Relaxed structures: Pmc21 AlGaN2(100) [wurtzite (11-20)] on C2221 Y3TaO7(010)

2 cells of AlGaN2(100) on 1 of Y3TaO7(010), with [011] along [001]; the film is strained by +3.4% and −3.2% in the plane and +0.4% along its normal. The learned potential PET-MAD placed the film on the substrate, for up to three pairs of terminations. DFT then relaxed up to 6 Å on each side of the interface, with the rest of the substrate held and the rest of the film rigid, and the same atoms of each slab alone.

The interface (24 Al, 24 Ga, 48 N, 56 O, 8 Ta and 24 Y atoms), relaxed in r2SCAN+rVV10:
184
Lattice="7.4245 0 0 0 7.4513 0 0 0 56" pbc="T T F"
O 1.857 7.445 7.441
Y 1.898 1.614 8.72
Y 1.816 5.825 8.723
O 1.857 3.72 9.469
O 7.311 1.581 9.728
O 3.827 5.861 9.734
O 3.884 1.573 9.768
O 7.254 5.867 9.776
O 1.857 7.448 10.345
Ta 3.769 0.025 10.907
Ta 7.372 7.423 10.907
Y 0.109 3.518 10.99
Y 3.6 3.925 10.996
O 5.569 7.449 11.676
O 5.569 3.727 12.085
O 0.178 1.525 12.281
O 1.853 3.727 12.348
O 3.531 5.932 12.286
O 3.42 1.295 12.369
O 0.297 6.171 12.378
Y 5.521 1.727 13.383
Y 5.618 5.725 13.382
Y 1.804 1.944 13.749
Y 1.91 5.505 13.754
O 5.568 0 14.75
O 1.856 0 14.852
O 3.9 2.202 14.915
O 7.117 2.353 14.868
O 4.02 5.098 14.868
O 7.236 5.249 14.915
O 1.856 3.726 15.498
Y 3.712 0.195 16.203
Ta 0 3.718 16.203
Ta 3.712 3.733 16.203
Y 0 7.256 16.203
O 5.568 3.726 16.907
O 3.524 2.202 17.491
O 0.308 2.353 17.538
O 3.405 5.098 17.538
O 0.188 5.249 17.491
O 5.568 0 17.554
O 1.856 0 17.655
Y 5.622 1.991 18.636
Y 5.515 5.46 18.636
Y 1.91 1.735 19.004
Y 1.802 5.716 19.004
O 5.568 3.726 19.984
O 4.02 1.372 20.101
O 7.236 1.524 20.148
O 1.856 3.726 20.085
O 3.9 5.928 20.148
O 7.117 6.079 20.101
O 1.856 0 20.732
Ta 3.712 0.008 21.436
Y 0 3.531 21.436
Y 3.712 3.921 21.436
Ta 0 7.444 21.436
O 5.568 0 22.141
O 0.188 1.524 22.724
O 3.524 5.928 22.724
O 3.405 1.372 22.771
O 5.568 3.726 22.787
O 0.308 6.079 22.771
O 1.856 3.726 22.889
Y 5.53 1.777 23.829
Y 5.623 5.664 23.897
Y 1.793 2.007 24.247
Y 1.901 5.444 24.267
O 7.118 2.566 25.14
O 5.65 0.031 25.206
O 3.915 2.208 25.339
O 7.259 5.238 25.331
O 1.863 0.004 25.49
O 3.986 5.193 25.491
O 1.879 3.695 25.988
Y 3.869 0.217 26.482
Y 7.349 7.18 26.628
Ta 0.035 3.667 26.701
Ta 3.661 3.695 26.804
O 5.577 3.695 27.287
O 0.131 1.989 27.685
O 3.647 2.021 27.903
O 0.143 5.282 27.853
O 5.538 7.319 28.033
O 3.481 4.879 28.26
Y 5.64 1.915 28.888
Y 5.546 5.324 28.974
O 6.339 3.625 30.009
N 5.223 1.111 31.174
Al 0.162 3.545 31.222
N 4.524 5.577 31.188
N 0.822 1.81 31.278
N 1.421 4.897 31.264
Al 3.119 4.401 31.379
Al 3.992 7.27 31.491
Al 6.953 0.638 31.565
Ga 1.965 1.737 32.772
Ga 5.102 2.351 32.765
N 3.367 3.164 32.772
Ga 5.684 5.39 32.792
Ga 1.352 6.004 32.793
N 6.521 3.685 32.85
N 7.041 6.838 32.887
N 2.791 7.43 32.855
N 5.201 1.192 34.377
N 0.861 1.823 34.412
Al 0.132 3.554 34.409
Al 3.218 4.179 34.405
N 1.496 4.906 34.418
N 4.556 5.553 34.392
Al 3.837 7.288 34.432
Al 6.932 0.46 34.452
Ga 1.98 1.715 35.984
Ga 5.1 2.313 35.976
N 3.358 3.148 35.978
N 6.526 3.692 35.989
Ga 5.686 5.43 35.978
Ga 1.385 6.032 35.985
N 7.062 6.867 35.999
N 2.811 7.42 35.995
Al 6.934 0.45 37.564
N 5.213 1.185 37.563
N 0.852 1.823 37.563
Al 0.129 3.558 37.563
Al 3.222 4.176 37.564
N 1.5 4.911 37.563
N 4.564 5.549 37.563
Al 3.841 7.284 37.563
Ga 1.974 1.708 39.141
Ga 5.092 2.311 39.141
N 3.347 3.14 39.142
N 6.521 3.696 39.141
Ga 5.686 5.433 39.141
Ga 1.38 6.037 39.141
N 7.059 6.866 39.142
N 2.809 7.421 39.141
Al 6.934 0.45 40.72
N 5.213 1.185 40.719
N 0.852 1.823 40.719
Al 0.129 3.558 40.718
Al 3.222 4.176 40.72
N 1.5 4.911 40.719
N 4.564 5.549 40.719
Al 3.841 7.284 40.718
Ga 1.974 1.708 42.297
Ga 5.092 2.311 42.297
N 3.347 3.14 42.297
N 6.521 3.696 42.296
Ga 5.686 5.433 42.297
Ga 1.38 6.037 42.297
N 7.059 6.866 42.297
N 2.809 7.421 42.296
Al 6.929 0.452 43.868
N 5.203 1.179 43.869
N 0.844 1.824 43.869
Al 0.128 3.556 43.868
Al 3.216 4.178 43.868
N 1.49 4.904 43.869
N 4.556 5.549 43.869
Al 3.84 7.281 43.868
Ga 1.977 1.703 45.426
Ga 5.085 2.314 45.425
N 3.341 3.154 45.449
N 6.528 3.685 45.448
Ga 5.69 5.429 45.426
Ga 1.372 6.04 45.425
N 7.054 6.88 45.449
N 2.816 7.41 45.448
N 5.192 1.174 47.03
N 0.84 1.814 47.032
N 1.479 4.9 47.03
N 4.553 5.54 47.032
Al 6.909 0.461 47.053
Al 0.134 3.535 47.053
Al 3.197 4.187 47.053
Al 3.846 7.261 47.053
Ga 2.185 1.681 48.398
Ga 5.061 2.522 48.395
Ga 5.897 5.406 48.398
Ga 1.349 6.247 48.395
N 3.318 3.115 48.568
N 6.49 3.662 48.567
N 7.03 6.841 48.568
N 2.777 7.388 48.567

The strained slab of Pmc21 AlGaN2(100) [wurtzite (11-20)] alone (24 Al, 24 Ga and 48 N atoms), relaxed in r2SCAN+rVV10:
96
Lattice="7.4245 0 0 0 7.4513 0 0 0 30.72" pbc="T T F"
N 5.184 1.152 6.691
N 0.829 1.802 6.692
N 1.472 4.878 6.691
N 4.541 5.527 6.692
Al 6.895 0.654 6.9
Al 0.331 3.514 6.9
Al 3.183 4.379 6.9
Al 4.043 7.239 6.9
Ga 1.981 1.692 8.226
Ga 5.078 2.307 8.225
Ga 5.694 5.417 8.226
Ga 1.366 6.033 8.225
N 3.351 3.139 8.277
N 6.517 3.684 8.277
N 7.063 6.865 8.277
N 2.805 7.41 8.277
N 5.205 1.185 9.85
N 1.493 4.911 9.85
Al 6.933 0.454 9.87
N 0.859 1.821 9.85
Al 0.134 3.553 9.869
Al 3.221 4.18 9.87
N 4.571 5.547 9.85
Al 3.846 7.279 9.869
Ga 1.98 1.71 11.428
Ga 5.098 2.308 11.427
N 3.356 3.144 11.435
N 6.526 3.691 11.434
Ga 5.692 5.435 11.428
Ga 1.386 6.033 11.427
N 7.068 6.869 11.434
N 2.813 7.416 11.434
Al 6.936 0.449 13.009
N 5.214 1.184 13.008
N 0.853 1.822 13.008
Al 0.13 3.557 13.008
Al 3.223 4.174 13.009
N 1.502 4.909 13.008
N 4.566 5.548 13.008
Al 3.843 7.283 13.008
Ga 1.975 1.706 14.586
Ga 5.093 2.31 14.586
N 3.348 3.139 14.587
N 6.523 3.694 14.586
Ga 5.687 5.432 14.586
Ga 1.381 6.036 14.586
N 7.061 6.865 14.587
N 2.811 7.42 14.586
Al 6.936 0.449 16.165
N 5.214 1.184 16.164
N 0.853 1.822 16.164
Al 0.13 3.557 16.163
Al 3.223 4.174 16.165
N 1.502 4.909 16.164
N 4.566 5.548 16.164
Al 3.843 7.283 16.163
Ga 1.975 1.706 17.742
Ga 5.093 2.31 17.742
N 3.348 3.139 17.743
N 6.523 3.694 17.741
Ga 5.687 5.432 17.742
Ga 1.381 6.036 17.742
N 7.061 6.865 17.743
N 2.811 7.42 17.741
Al 6.93 0.451 19.313
N 5.204 1.177 19.314
N 0.845 1.822 19.314
Al 0.129 3.554 19.314
Al 3.218 4.176 19.313
N 1.492 4.903 19.314
N 4.557 5.548 19.314
Al 3.841 7.28 19.314
Ga 1.979 1.702 20.871
Ga 5.086 2.313 20.87
N 3.343 3.153 20.894
N 6.53 3.683 20.893
Ga 5.691 5.428 20.871
Ga 1.374 6.039 20.87
N 7.055 6.878 20.894
N 2.817 7.409 20.893
Al 6.91 0.46 22.498
N 5.193 1.173 22.475
N 0.842 1.813 22.477
Al 0.135 3.534 22.498
Al 3.198 4.185 22.498
N 1.481 4.899 22.475
N 4.554 5.539 22.477
Al 3.848 7.26 22.498
Ga 2.186 1.679 23.843
Ga 5.063 2.52 23.84
Ga 5.898 5.405 23.843
Ga 1.35 6.246 23.84
N 3.32 3.114 24.013
N 6.491 3.661 24.013
N 7.032 6.84 24.013
N 2.779 7.387 24.013

The interface (24 Al, 24 Ga, 48 N, 56 O, 8 Ta and 24 Y atoms), relaxed in r2SCAN+rVV10:
184
Lattice="7.4245 0 0 0 7.4513 0 0 0 56" pbc="T T F"
O 1.857 7.445 7.411
Y 1.898 1.614 8.69
Y 1.816 5.825 8.692
O 1.857 3.72 9.438
O 3.884 1.573 9.738
O 7.311 1.581 9.698
O 3.827 5.861 9.703
O 7.254 5.867 9.746
O 1.857 7.448 10.314
Ta 3.769 0.025 10.877
Ta 7.372 7.423 10.877
Y 0.109 3.518 10.96
Y 3.6 3.925 10.965
O 5.569 7.449 11.646
O 5.569 3.727 12.055
O 3.42 1.295 12.338
O 0.178 1.525 12.251
O 1.853 3.727 12.318
O 3.531 5.932 12.255
O 0.297 6.171 12.347
Y 5.521 1.727 13.353
Y 5.618 5.725 13.352
Y 1.804 1.944 13.719
Y 1.91 5.505 13.723
O 5.568 0 14.72
O 1.856 0 14.821
O 7.117 2.353 14.837
O 4.02 5.098 14.837
O 3.9 2.202 14.884
O 7.236 5.249 14.884
O 1.856 3.726 15.468
Y 3.712 0.195 16.172
Ta 0 3.718 16.172
Ta 3.712 3.733 16.172
Y 0 7.256 16.172
O 5.568 3.726 16.877
O 5.568 0 17.523
O 3.524 2.202 17.46
O 0.308 2.353 17.507
O 3.405 5.098 17.507
O 0.188 5.249 17.46
O 1.856 0 17.625
Y 5.622 1.991 18.605
Y 5.515 5.46 18.605
Y 1.91 1.735 18.973
Y 1.802 5.716 18.973
O 5.568 3.726 19.953
O 4.02 1.372 20.07
O 7.236 1.524 20.118
O 1.856 3.726 20.054
O 3.9 5.928 20.118
O 7.117 6.079 20.07
O 1.856 0 20.701
Ta 3.712 0.008 21.406
Y 0 3.531 21.406
Y 3.712 3.921 21.406
Ta 0 7.444 21.406
O 5.568 0 22.11
O 3.405 1.372 22.741
O 0.188 1.524 22.694
O 3.524 5.928 22.694
O 0.308 6.079 22.741
O 5.568 3.726 22.757
O 1.856 3.726 22.858
Y 5.528 1.777 23.802
Y 5.622 5.665 23.864
Y 1.794 2.008 24.218
Y 1.9 5.444 24.236
O 7.119 2.558 25.118
O 5.642 0.03 25.182
O 3.912 2.208 25.311
O 7.256 5.236 25.302
O 3.986 5.181 25.438
O 1.862 0.004 25.463
O 1.875 3.697 25.961
Y 3.863 0.22 26.461
Y 7.346 7.187 26.597
Ta 0.031 3.666 26.674
Ta 3.66 3.707 26.769
O 5.574 3.695 27.257
O 0.128 1.991 27.665
O 0.14 5.289 27.824
O 3.638 2.037 27.876
O 5.539 7.33 28.011
O 3.491 4.936 28.192
Y 5.626 1.92 28.863
Y 5.553 5.334 28.941
O 6.347 3.624 29.945
N 5.247 1.205 31.207
Ga 0.229 3.564 31.213
N 4.658 5.575 31.227
N 0.958 1.805 31.306
N 1.478 4.984 31.294
Ga 3.19 4.381 31.386
Ga 7.032 0.615 31.515
Ga 4.005 7.295 31.483
Al 2.014 1.707 32.793
Al 5.126 2.344 32.763
N 3.399 3.041 32.767
N 6.453 3.677 32.832
Al 5.733 5.374 32.795
Al 1.373 6.013 32.807
N 2.714 7.414 32.846
N 7.074 6.735 32.852
Ga 6.988 0.457 34.434
N 5.24 1.292 34.375
N 1.003 1.826 34.412
Ga 0.154 3.569 34.39
Ga 3.271 4.167 34.399
N 1.534 5.007 34.416
N 4.7 5.549 34.391
Ga 3.874 7.298 34.429
Al 2.023 1.696 35.98
Al 5.118 2.314 35.97
N 3.392 3.039 35.972
N 6.455 3.683 35.982
Al 5.731 5.41 35.972
Al 1.401 6.034 35.982
N 7.096 6.762 35.983
N 2.738 7.413 35.986
Ga 6.99 0.448 37.555
N 5.245 1.277 37.555
N 0.995 1.832 37.554
Ga 0.159 3.57 37.555
Ga 3.278 4.173 37.555
N 1.533 5.002 37.555
N 4.707 5.558 37.554
Ga 3.872 7.295 37.555
Al 2.027 1.695 39.132
Al 5.12 2.312 39.133
N 3.398 3.047 39.132
N 6.462 3.685 39.132
Al 5.739 5.42 39.132
Al 1.408 6.038 39.133
N 7.111 6.773 39.132
N 2.75 7.411 39.132
Ga 6.99 0.448 40.71
N 5.245 1.277 40.711
N 0.995 1.832 40.71
Ga 0.159 3.57 40.71
Ga 3.278 4.173 40.71
N 1.533 5.002 40.711
N 4.707 5.558 40.71
Ga 3.872 7.295 40.71
Al 2.027 1.695 42.287
Al 5.12 2.312 42.288
N 3.398 3.047 42.288
N 6.462 3.685 42.288
Al 5.739 5.42 42.287
Al 1.408 6.038 42.288
N 7.111 6.773 42.288
N 2.75 7.411 42.288
Ga 6.992 0.447 43.864
N 5.25 1.28 43.861
N 0.995 1.827 43.859
Ga 0.165 3.571 43.864
Ga 3.28 4.173 43.864
N 1.538 5.005 43.861
N 4.708 5.553 43.859
Ga 3.877 7.297 43.864
Al 2.031 1.692 45.419
Al 5.12 2.318 45.42
N 3.391 3.048 45.441
N 6.467 3.687 45.442
Al 5.743 5.418 45.419
Al 1.408 6.044 45.42
N 7.103 6.774 45.441
N 2.755 7.412 45.442
N 5.248 1.27 47.014
N 0.983 1.826 47.012
N 1.536 4.995 47.014
N 4.695 5.551 47.012
Ga 6.975 0.445 47.062
Ga 0.163 3.555 47.064
Ga 3.263 4.171 47.062
Ga 3.875 7.281 47.064
Al 2.221 1.651 48.378
Al 5.075 2.511 48.38
Al 5.933 5.376 48.378
Al 1.363 6.237 48.38
N 3.366 3.008 48.587
N 6.426 3.664 48.589
N 7.078 6.734 48.587
N 2.713 7.389 48.589

The strained slab of Pmc21 AlGaN2(100) [wurtzite (11-20)] alone (24 Al, 24 Ga and 48 N atoms), relaxed in r2SCAN+rVV10:
96
Lattice="7.4245 0 0 0 7.4513 0 0 0 30.72" pbc="T T F"
N 5.214 1.239 6.704
N 0.95 1.798 6.703
N 1.501 4.965 6.704
N 4.662 5.523 6.703
Ga 6.954 0.642 6.864
Ga 0.353 3.539 6.864
Ga 3.242 4.367 6.864
Ga 4.065 7.265 6.864
Al 2.019 1.669 8.214
Al 5.089 2.313 8.214
N 3.37 3.025 8.239
N 6.438 3.671 8.24
Al 5.732 5.394 8.214
Al 1.377 6.038 8.214
N 7.083 6.751 8.239
N 2.725 7.397 8.24
Ga 6.977 0.444 9.838
N 5.234 1.284 9.828
N 0.994 1.816 9.828
Ga 0.157 3.562 9.838
Ga 3.265 4.17 9.838
N 1.522 5.01 9.828
N 4.706 5.542 9.828
Ga 3.869 7.288 9.838
Al 2.016 1.687 11.4
Al 5.106 2.307 11.402
N 3.38 3.034 11.405
N 6.446 3.68 11.405
Al 5.728 5.412 11.4
Al 1.394 6.032 11.402
N 7.093 6.76 11.405
N 2.733 7.405 11.405
Ga 6.983 0.443 12.979
N 5.238 1.272 12.979
N 0.988 1.827 12.978
Ga 0.152 3.565 12.978
Ga 3.271 4.169 12.979
N 1.526 4.998 12.979
N 4.7 5.553 12.978
Ga 3.865 7.291 12.978
Al 2.02 1.69 14.556
Al 5.113 2.307 14.557
N 3.391 3.042 14.556
N 6.455 3.681 14.556
Al 5.732 5.416 14.556
Al 1.401 6.033 14.557
N 7.104 6.768 14.556
N 2.743 7.406 14.556
Ga 6.983 0.443 16.134
N 5.238 1.272 16.135
N 0.988 1.827 16.133
Ga 0.152 3.565 16.134
Ga 3.271 4.169 16.134
N 1.526 4.998 16.135
N 4.7 5.553 16.133
Ga 3.865 7.291 16.134
Al 2.02 1.69 17.711
Al 5.113 2.307 17.712
N 3.391 3.042 17.712
N 6.455 3.681 17.712
Al 5.732 5.416 17.711
Al 1.401 6.033 17.712
N 7.104 6.768 17.712
N 2.743 7.406 17.712
Ga 6.985 0.443 19.288
N 5.243 1.275 19.285
N 0.989 1.823 19.283
Ga 0.158 3.566 19.288
Ga 3.273 4.168 19.288
N 1.53 5.001 19.285
N 4.701 5.548 19.283
Ga 3.87 7.292 19.288
Al 2.024 1.688 20.843
Al 5.113 2.314 20.844
Al 5.736 5.413 20.843
Al 1.401 6.04 20.844
N 3.384 3.044 20.865
N 6.46 3.682 20.866
N 7.096 6.769 20.865
N 2.748 7.408 20.866
N 5.241 1.265 22.438
N 0.976 1.821 22.435
N 1.529 4.991 22.438
N 4.688 5.547 22.435
Ga 6.968 0.44 22.486
Ga 0.156 3.551 22.488
Ga 3.256 4.166 22.486
Ga 3.868 7.277 22.488
Al 2.214 1.646 23.802
Al 5.068 2.507 23.804
Al 5.926 5.372 23.802
Al 1.356 6.232 23.804
N 3.359 3.003 24.011
N 6.419 3.659 24.013
N 7.071 6.729 24.011
N 2.706 7.385 24.013
